Relaxed structures: Zn3CoN

In Zn3CoN, a fraction x of the Co atoms was replaced by Mn. Every composition used one cell of 10 atoms with 2 of these sites, and the atoms and the lattice relaxed.

Zn3CoN (P4/mmm), spin-polarized, relaxed in PBEsol (our DFT code):
{"group": "P4/mmm", "cell": {"a": 4.134, "c": 3.596}, "sites": [["Co", "1c", 0.5, 0.5, 0], ["N", "1d", 0.5, 0.5, 0.5], ["Zn", "1a", 0, 0, 0], ["Zn", "2e", 0, 0.5, 0.5]]}

Zn3CoN (P4/mmm), spin-polarized, relaxed in TM (VASP):
{"group": "P4/mmm", "cell": {"a": 4.119, "c": 3.635}, "sites": [["Co", "1c", 0.5, 0.5, 0], ["N", "1d", 0.5, 0.5, 0.5], ["Zn", "1a", 0, 0, 0], ["Zn", "2e", 0, 0.5, 0.5]]}

Zn3CoN (P4/mmm), spin-polarized, relaxed in HSE06 (our DFT code) (doubtful):
{"group": "P4/mmm", "cell": {"a": 4.181, "c": 3.639}, "sites": [["Co", "1c", 0.5, 0.5, 0], ["N", "1d", 0.5, 0.5, 0.5], ["Zn", "1a", 0, 0, 0], ["Zn", "2e", 0, 0.5, 0.5]]}

MnZn6CoN2 (I4/mmm), spin-polarized, unstable to distortion according to a learned potential, relaxed in TM (VASP) (doubtful):
{"group": "I4/mmm", "cell": {"a": 5.877, "c": 7.308}, "sites": [["Co", "2a", 0, 0, 0], ["Mn", "2b", 0, 0, 0.5], ["N", "4e", 0, 0, 0.247], ["Zn", "4c", 0, 0.5, 0], ["Zn", "8f", 0.25, 0.25, 0.25]]}

MnZn3N (P4/mmm), spin-polarized, relaxed in PBEsol (our DFT code):
{"group": "P4/mmm", "cell": {"a": 4.081, "c": 3.818}, "sites": [["Mn", "1c", 0.5, 0.5, 0], ["N", "1d", 0.5, 0.5, 0.5], ["Zn", "1a", 0, 0, 0], ["Zn", "2e", 0, 0.5, 0.5]]}

MnZn3N (P4/mmm), spin-polarized, relaxed in r2SCAN (our DFT code):
{"group": "P4/mmm", "cell": {"a": 4.126, "c": 3.915}, "sites": [["Mn", "1c", 0.5, 0.5, 0], ["N", "1d", 0.5, 0.5, 0.5], ["Zn", "1a", 0, 0, 0], ["Zn", "2e", 0, 0.5, 0.5]]}

MnZn3N (P4/mmm), spin-polarized, relaxed in HSE06 (our DFT code) (doubtful):
{"group": "P4/mmm", "cell": {"a": 4.221, "c": 3.99}, "sites": [["Mn", "1c", 0.5, 0.5, 0], ["N", "1d", 0.5, 0.5, 0.5], ["Zn", "1a", 0, 0, 0], ["Zn", "2e", 0, 0.5, 0.5]]}
